Relaxed structures: amorphous Si78B22 oxynitride with 16% N

A learned potential made each cell by melting and quenching, and DFT then relaxed it at 0 K.

A cell of the glass, with its volume free (B8N10O53Si28), relaxed in r2SCAN+rVV10:
99
Lattice="11.1179 0 0 0 11.1179 0 0 0 11.1179" pbc="T T T"
O 6.771 2.255 0.048
N 9.027 9.009 0.06
Si 6.363 3.802 0.324
O 0.425 10.025 0.395
Si 9.944 10.448 0.496
O 8.122 6.886 0.85
B 9.113 7.827 0.817
O 0.656 2.369 0.868
Si 2.251 2.385 0.882
Si 10.224 2.125 1.127
O 7.642 4.365 1.127
O 3.365 6.045 1.212
O 5.058 3.924 1.257
O 2.853 0.971 1.367
O 10.083 0.561 1.59
O 10.212 7.664 1.655
O 2.598 3.584 1.899
Si 3.794 4.66 1.942
Si 7.882 5.714 1.934
O 9.712 2.891 2.483
Si 3.44 0.21 2.662
O 5.035 0.313 2.679
O 3.108 9.745 2.791
O 6.603 6.07 2.882
O 9.092 5.542 3.003
Si 10.597 8.21 3.116
O 1.052 8.358 3.25
O 9.802 9.627 3.256
O 7.44 10.799 3.333
O 4.032 4.897 3.511
Si 2.506 8.679 3.848
O 2.792 1.026 3.932
Si 6.007 0.131 3.955
Si 10.023 2.411 3.999
O 3.281 7.296 4.051
Si 8.843 10.623 4.097
B 1.465 1.105 4.211
N 0.713 2.343 4.161
B 9.125 6.303 4.158
O 10.132 7.199 4.306
O 9.376 1.013 4.378
Si 6.697 5.665 4.468
O 6.711 4.064 4.625
O 0.753 11.104 4.558
O 6.068 1.576 4.656
Si 3.931 5.988 4.691
O 8.09 6.281 5.047
O 5.489 10.099 4.971
Si 0.584 3.627 5.235
O 5.427 6.296 5.218
N 9.926 3.59 5.276
O 2.404 9.291 5.357
Si 6.268 2.849 5.595
O 8.584 9.972 5.552
Si 1.096 10.106 5.806
O 3.166 5.242 5.942
O 10.984 9.076 6.083
B 5.853 9.883 6.307
O 4.924 3.278 6.405
O 7.512 2.571 6.574
B 10.211 3.327 6.724
Si 9.511 9.388 6.745
O 0.529 3.555 6.858
N 6.012 8.667 6.949
O 6.067 11.091 7.036
Si 4.002 4.41 7.115
O 1.289 11.065 7.096
O 8.719 8.213 7.502
B 8.15 2.257 7.723
O 9.867 10.61 7.776
N 9.533 2.795 7.865
O 4.907 5.44 7.946
O 2.929 3.698 8.085
Si 7.157 8.325 8.1
Si 0.255 10.862 8.347
Si 6.519 0.056 8.58
N 7.538 1.462 8.757
O 6.87 6.937 8.918
O 0.73 9.511 9.099
O 0.189 1.095 9.228
N 7.239 9.702 9.213
Si 10.523 2.541 9.316
Si 5.605 6.012 9.289
O 0.537 3.679 9.427
O 5.145 0.309 9.493
Si 2.141 3.892 9.485
B 4.049 10.845 9.893
O 2.341 5.402 10.006
O 6.108 4.695 10.114
O 4.499 6.875 10.127
B 8.147 9.853 10.321
N 2.968 10.326 10.323
Si 8.059 1.602 10.392
O 2.768 2.789 10.514
Si 1.589 9.416 10.5
N 8.591 0.042 10.745
N 9.493 2.521 10.711
Si 3.05 6.605 10.828
O 2.047 7.88 10.864

A cell of the glass, with its volume free (B8N10O53Si28), relaxed in r2SCAN+rVV10:
99
Lattice="10.9224 0 0 0 10.9224 0 0 0 10.9224" pbc="T T T"
B 9.35 0.184 0.041
O 3.96 0.187 0.106
O 9.743 6.854 0.207
B 1.454 1.959 0.629
O 4.2 6.382 0.7
Si 5.07 7.77 0.755
N 5.693 4.142 0.857
O 8.638 4.475 1.065
O 8.643 0.048 1.183
O 1.726 9.155 1.17
Si 0.637 10.365 1.298
Si 9.546 5.807 1.429
N 1.543 0.911 1.532
O 6.542 7.695 1.455
Si 4.5 10.569 1.512
Si 4.42 5.057 1.637
O 6.075 10.833 1.555
O 7.398 2.281 1.656
Si 7.212 3.872 1.672
N 4.139 8.902 1.654
B 2.748 8.586 1.86
Si 7.409 0.709 1.967
O 3.1 4.148 2.024
O 0.099 5.704 2.166
O 8.622 6.495 2.512
O 10.717 10.075 2.608
O 3.713 0.426 2.701
Si 7.56 7.654 2.739
B 2.399 0.775 2.766
O 2.447 7.64 2.846
O 8.421 8.957 3.034
O 6.951 4.491 3.163
N 4.64 5.831 3.2
O 0.985 3.349 3.419
Si 0.72 6.618 3.387
Si 2.41 4.111 3.541
O 7.554 0.516 3.551
O 9.85 1.749 3.695
Si 9.937 9.14 3.692
N 1.726 0.896 3.993
Si 6.122 5.625 3.997
Si 3.361 6.693 3.957
N 1.99 5.672 4.117
O 6.78 7.108 4.056
N 10.793 7.786 4.086
Si 0.427 2.025 4.167
Si 8.8 0.793 4.525
O 3.484 3.413 4.571
N 9.598 10.274 5.003
O 3.877 7.424 5.301
B 2.033 1.241 5.368
O 5.93 5.09 5.495
O 8.229 1.757 5.671
N 0.817 1.931 5.842
O 5.645 2.272 5.872
Si 4.078 2.674 5.914
O 3.249 1.261 5.979
B 6.864 5.149 6.507
Si 7.09 2.437 6.578
O 8.889 8.219 6.586
Si 9.701 9.618 6.567
O 7.447 3.991 6.9
Si 3.837 7.477 6.95
O 7.14 6.342 7.057
O 0.299 9.358 7.065
O 3.847 3.579 7.224
O 2.305 7.724 7.372
Si 0.465 2.173 7.487
O 4.822 8.636 7.516
O 4.304 6.087 7.615
O 8.973 10.59 7.629
Si 8.124 7.404 7.74
O 9.821 2.154 7.871
O 7.251 1.672 7.998
O 1.04 3.566 8.029
O 1.13 0.909 8.245
Si 1.306 8.726 8.153
Si 8.723 1.074 8.356
Si 4.047 4.695 8.376
B 2.29 0.316 8.595
O 9.218 6.616 8.62
O 7.234 8.447 8.61
O 3.438 1.06 8.738
Si 5.727 8.991 8.827
O 2.266 9.878 8.807
O 5.701 10.597 9.112
O 5.325 4.368 9.333
O 0.505 7.902 9.299
O 2.816 4.766 9.408
Si 1.343 4.086 9.539
Si 4.692 0.797 9.727
Si 10.434 6.674 9.674
O 0.291 5.281 9.806
O 8.784 0.856 9.94
O 5.174 8.243 10.146
O 5.4 2.179 10.216
B 5.459 3.539 10.418
N 1.299 2.894 10.698
O 10.63 10.577 10.903

A cell of the glass, with its volume free (B8N10O53Si28), relaxed in r2SCAN+rVV10:
99
Lattice="11.1559 0 0 0 11.1559 0 0 0 11.1559" pbc="T T T"
Si 3.454 2.046 0.07
Si 3.827 4.912 0.137
O 10.333 4.05 0.397
N 1.831 1.968 0.61
N 9.862 8.876 0.559
Si 2.593 9.442 0.635
Si 8.249 8.453 1.012
O 1.075 10.015 0.969
O 0.791 6.032 1.147
O 4.433 1.597 1.288
N 2.761 7.92 1.285
O 3.557 10.551 1.341
B 4.601 0.234 1.42
O 5.851 10.898 1.545
O 3.445 4.594 1.678
Si 10.978 4.741 1.694
O 8.385 6.937 1.664
Si 10.985 9.423 1.802
O 8.249 0.789 2.015
O 10.728 1.688 1.984
Si 1.091 2.16 2.122
O 7.804 9.367 2.249
Si 1.763 7.202 2.342
Si 7.165 10.835 2.428
O 0.856 3.772 2.457
O 9.891 5.392 2.675
B 9.104 6.522 2.759
O 10.284 10.496 2.767
Si 9.659 0.862 2.86
N 0.352 8.107 2.873
O 1.93 1.438 3.299
Si 3.355 4.77 3.3
O 2.377 6.103 3.415
O 4.944 4.81 3.672
O 6.781 10.959 4.007
N 9.136 7.232 4.067
N 9.414 1.538 4.349
O 2.833 3.57 4.309
Si 10.614 8.037 4.363
O 6.58 8.312 4.507
O 7.049 3.172 4.645
Si 2.603 1.989 4.668
O 7.073 5.748 4.691
Si 6.066 4.491 4.787
Si 7.675 7.208 4.999
O 3.981 1.212 5.094
Si 6.508 9.813 5.101
Si 8.378 2.399 5.177
O 10.38 9.496 5.154
O 0.574 7.77 5.6
O 5.052 10.078 5.761
O 1.665 1.503 5.915
B 0.369 9.144 5.86
O 5.192 4.35 6.176
O 7.595 9.89 6.306
Si 4.442 0.286 6.361
O 1.212 9.986 6.472
O 8.63 2.619 6.734
N 7.821 7.481 6.725
Si 1.694 0.279 7.01
O 5.661 1.142 7.045
O 7.177 4.897 7.212
B 7.657 8.846 7.202
B 5.8 4.82 7.302
N 3.304 11.121 7.597
Si 8.005 6.152 7.816
O 9.566 5.729 7.868
B 6.251 1.697 8.045
O 0.727 0.768 8.172
Si 8.572 2.34 8.359
O 5.106 5.305 8.368
O 7.462 9.125 8.519
O 9.271 0.887 8.592
N 6.987 2.324 8.895
B 10.248 6.32 8.892
Si 10.674 0.349 9.139
O 9.464 3.442 9.143
O 7.361 6.272 9.323
O 9.796 7.559 9.253
O 10.662 9.914 9.257
Si 3.75 10.761 9.285
O 5.287 7.763 9.396
O 5.331 10.313 9.448
N 0.078 5.575 9.621
Si 5.742 6.216 9.571
Si 6.303 9.011 9.635
O 0.856 3.01 9.817
O 3.62 1.061 9.96
Si 10.727 3.982 9.957
Si 10.588 8.625 10.19
O 2.857 9.717 10.155
O 0.902 7.917 10.357
O 2.668 5.744 10.499
O 11.069 0.979 10.577
O 3.911 3.46 10.614
B 0.862 1.946 10.698
Si 1.21 6.365 10.658
O 5.243 5.658 11.003
O 7.137 8.706 11.008

A cell of the glass, with its volume free (B8N10O53Si28), relaxed in r2SCAN+rVV10:
99
Lattice="10.9141 0 0 0 10.9141 0 0 0 10.9141" pbc="T T T"
O 2.229 1.713 0.074
O 8.891 3.392 0.064
N 9.9 9.955 0.089
Si 8.259 9.548 0.221
O 6.789 2.314 0.401
Si 6.217 0.725 0.545
Si 2.762 3.194 0.468
Si 9.356 4.9 0.472
O 10.699 7.304 0.609
O 4.369 3.113 0.657
O 0.058 4.805 0.723
Si 5.809 3.787 0.983
O 1.117 10.733 0.966
B 10.913 9.949 1.146
O 7.909 9.138 1.733
O 8.747 5.461 1.845
N 2.08 3.636 1.99
Si 0.922 4.884 2.143
N 6.184 0.295 2.192
Si 10.881 7.521 2.265
O 10.862 9.15 2.272
N 6.039 4.349 2.445
N 1.414 6.563 2.568
Si 6.716 9.614 2.702
O 5.574 8.459 2.812
O 0.707 1.803 2.91
B 1.862 2.542 2.972
O 10.719 4.426 3.278
B 6.017 1.079 3.445
Si 9.3 5.277 3.366
B 6.701 4.958 3.475
N 9.891 6.914 3.684
O 6.829 2.042 3.921
O 2.72 2.328 4.038
N 8.03 4.425 4.114
O 6.315 6.174 4.052
O 3.756 6.96 4.088
Si 2.158 7.114 4.08
Si 5.311 7.426 4.065
O 7.422 9.781 4.149
O 9.296 1.855 4.192
O 5.025 0.643 4.281
Si 10.839 1.472 4.315
O 1.733 8.697 4.409
Si 8.057 2.8 4.653
O 0.196 10.851 4.741
Si 10.578 6.953 5.301
O 0.565 2.461 5.425
N 1.31 6.327 5.363
O 5.654 8.314 5.402
Si 0.841 9.571 5.492
Si 2.171 2.617 5.559
Si 6.872 9.363 5.615
Si 5.194 0.635 5.894
O 2.748 4.083 5.894
N 10.566 8.496 6.062
O 8.004 2.705 6.307
O 9.721 6.04 6.33
O 6.53 10.774 6.337
O 4.017 10.565 6.365
O 5.233 2.105 6.571
Si 1.81 5.215 6.558
O 7.975 8.741 6.552
O 2.541 1.673 6.807
O 1.581 10.093 6.863
O 0.532 4.414 7.18
Si 2.798 0.15 7.276
Si 9.393 8.754 7.268
Si 10.214 5.306 7.722
B 5.283 2.711 7.8
Si 7.765 3.36 7.764
O 2.57 5.821 7.845
N 6.116 3.917 7.943
O 8.918 4.438 8.12
O 9.745 10.076 8.176
O 9.163 7.552 8.343
O 6.79 6.402 8.704
O 3.35 0.137 8.812
O 4.706 2.139 8.903
O 0.037 6.043 9.004
O 7.845 2.335 9.088
Si 5.893 5.134 9.15
B 4.291 0.924 9.424
Si 2.851 5.575 9.422
Si 8.069 7.051 9.416
O 0.64 8.632 9.401
O 4.441 5.694 9.481
Si 10.714 10.026 9.482
O 0.771 0.423 9.599
O 2.437 4.16 10.116
Si 0.59 7.155 10.085
O 7.668 8.366 10.225
O 8.768 5.931 10.315
O 2.136 6.724 10.313
B 7.884 2.715 10.392
O 4.861 0.5 10.601
O 6.401 4.601 10.607
O 7.392 10.847 10.705
B 1.371 0.674 10.823

A cell of the glass, with its volume free (B8N10O53Si28), relaxed in r2SCAN+rVV10:
99
Lattice="11.1018 0 0 0 11.1018 0 0 0 11.1018" pbc="T T T"
Si 9.253 0.352 0.119
B 0.659 1.098 0.214
O 1.906 6.459 0.197
Si 5.757 8.473 0.222
N 4.543 7.182 0.329
N 0.941 2.49 0.356
N 2.592 9.016 0.813
O 1.423 0.26 0.943
Si 2.933 7.352 1.08
O 11.01 9.078 1.446
Si 1.346 9.878 1.519
Si 4.007 3.539 1.587
O 6.511 8.877 1.634
O 9.297 0.385 1.724
O 2.534 4.287 1.83
O 3.335 2.075 1.93
Si 1.796 2.78 1.858
O 5.277 4.049 2.44
Si 7.211 7.679 2.481
O 8.826 7.773 2.464
O 2.596 7.04 2.624
Si 10.201 8.631 2.798
N 6.158 6.61 2.953
B 9.039 11.078 2.999
N 0.801 2.417 3.14
O 1.617 10.117 3.08
O 9.645 9.963 3.541
Si 5.86 5.106 3.566
O 8.135 0.668 3.731
O 0.167 7.772 3.681
B 2.687 9.956 3.911
Si 1.763 7.446 3.965
O 3.655 10.921 4.013
B 1.14 1.59 4.06
O 7.399 4.575 4.084
N 2.694 8.733 4.641
O 6.052 0.688 4.738
O 4.603 5.156 4.681
B 7.391 0.42 4.847
O 10.175 5.321 4.921
O 1.472 0.794 5.033
Si 8.533 5.336 4.995
N 1.776 6.165 5.108
O 8.159 6.973 5.175
Si 4.665 0.08 5.258
Si 3.426 5.741 5.662
O 4.886 9.702 5.927
Si 0.232 5.937 5.951
O 7.918 11.063 6.012
Si 3.638 8.659 6.066
N 3.947 1.255 6.335
O 4.067 7.119 6.279
Si 2.218 1.307 6.421
B 7.73 6.603 6.441
O 1.624 2.769 6.53
N 8.056 5.18 6.627
O 6.11 3.209 6.786
O 10.818 7.253 6.827
O 3.158 4.729 6.894
O 0.492 4.907 7.174
O 2.712 9.248 7.234
O 6.983 7.359 7.265
Si 5.119 2.045 7.391
O 1.482 0.431 7.533
Si 1.801 4.035 7.488
Si 7.599 0.177 7.591
Si 7.079 4.235 7.625
O 6.135 0.852 7.821
O 8.808 1.133 8.108
B 6.158 6.704 8.142
Si 1.754 10.099 8.195
O 6.194 5.365 8.387
Si 10.801 7.836 8.369
O 0.364 9.317 8.393
O 7.583 9.885 8.381
O 4.383 2.756 8.64
O 7.852 3.451 8.8
O 5.246 7.461 8.767
O 9.305 8.008 8.983
N 1.948 3.628 9.144
Si 8.906 2.313 9.224
O 10.392 2.948 9.301
O 3.753 5.398 9.399
O 0.534 6.913 9.39
O 3.02 8.076 9.509
Si 3.617 3.798 9.627
Si 8.179 9.003 9.591
O 2.522 10.542 9.572
Si 4.107 6.893 9.755
Si 0.548 3.521 10.158
O 7.06 8.118 10.386
Si 3.299 9.422 10.42
B 0.863 6.156 10.471
O 10.743 0.533 10.595
O 8.436 1.635 10.638
O 0.171 4.998 10.709
O 4.897 9.717 10.683
O 8.713 10.03 10.72
O 4.266 3.548 11.08

A cell of the glass, with its volume free (B8N10O53Si28), relaxed in r2SCAN+rVV10:
99
Lattice="10.7282 0 0 0 10.7282 0 0 0 10.7282" pbc="T T T"
O 1.345 0.956 0.23
N 4.358 5.043 0.207
Si 1.072 9.939 0.226
O 5.703 9.895 0.312
O 1.632 5.09 0.435
Si 6.687 0.371 0.684
O 9.802 4.339 0.699
O 2.405 9.152 0.668
O 8.145 10.389 0.746
O 2.993 2.771 0.909
Si 4.628 6.593 0.881
Si 3.015 4.42 1.009
O 9.527 1.721 1.306
O 10.628 9.993 1.298
B 2.345 8.038 1.512
Si 9.344 0.158 1.676
Si 1.862 1.911 1.673
O 3.363 7.183 1.749
Si 9.863 3.199 1.864
O 5.918 6.554 1.867
O 1.146 7.873 2.113
O 6.274 0.787 2.228
N 0.767 3.057 2.397
O 2.351 0.728 2.629
O 2.845 4.681 2.655
O 8.857 3.572 3.047
O 9.496 8.031 3.214
O 4.25 10.17 3.229
O 9.083 10.628 3.247
Si 1.369 4.459 3.331
Si 6.261 6.04 3.349
O 0.391 5.789 3.383
Si 0.293 7.448 3.404
O 6.913 9.21 3.383
Si 5.846 10.471 3.446
B 3.022 10.676 3.571
N 6.181 4.339 3.749
O 7.887 6.027 3.66
Si 8.514 9.195 3.807
Si 7.895 4.409 4.029
O 5.341 6.841 4.413
N 0.944 8.207 4.8
O 1.436 4.01 4.874
B 5.401 3.971 4.895
N 2.419 10.45 4.889
O 5.869 0.314 4.971
B 1.414 9.529 5.347
B 4.607 6.222 5.395
O 8.621 9.211 5.402
O 8.282 4.06 5.548
O 4.503 4.847 5.483
O 5.612 2.807 5.552
O 7.958 1.505 5.842
Si 6.347 1.457 6.015
B 3.188 0.242 6.063
O 10.333 2.464 6.101
O 3.304 1.595 6.286
Si 0.67 3.683 6.254
O 4.003 7.004 6.302
Si 8.766 2.769 6.467
Si 0.628 7.827 6.456
O 10.44 4.827 6.848
N 0.903 9.53 6.758
Si 8.646 8.588 6.877
O 3.809 10.133 6.898
O 1.594 6.718 7.085
N 9.841 7.37 7.053
O 7.235 7.871 7.16
O 1.812 3.396 7.327
O 6.08 1.347 7.633
Si 3.126 2.512 7.629
Si 3.111 6.83 7.659
Si 9.8 5.876 7.887
B 4.091 9.284 7.908
O 9.159 9.782 7.887
N 8.247 2.989 8.094
Si 0.014 10.14 8.081
O 4.243 3.397 8.306
N 8.176 5.592 8.325
O 3.21 8.319 8.306
O 5.591 6.163 8.427
Si 7.032 6.853 8.426
O 0.076 0.989 8.492
O 5.289 9.419 8.538
B 7.634 4.274 8.558
O 3.311 5.591 8.629
O 2.623 1.492 8.822
Si 6.761 2.295 8.813
Si 4.789 4.808 9.101
N 6.384 3.934 9.186
O 10.647 5.747 9.285
Si 1.156 1.743 9.408
O 0.619 9.496 9.485
O 7.145 7.912 9.69
O 0.629 3.181 9.768
Si 5.759 8.743 9.929
O 6.724 1.465 10.229
Si 0.297 4.649 10.384
O 4.721 7.656 10.441
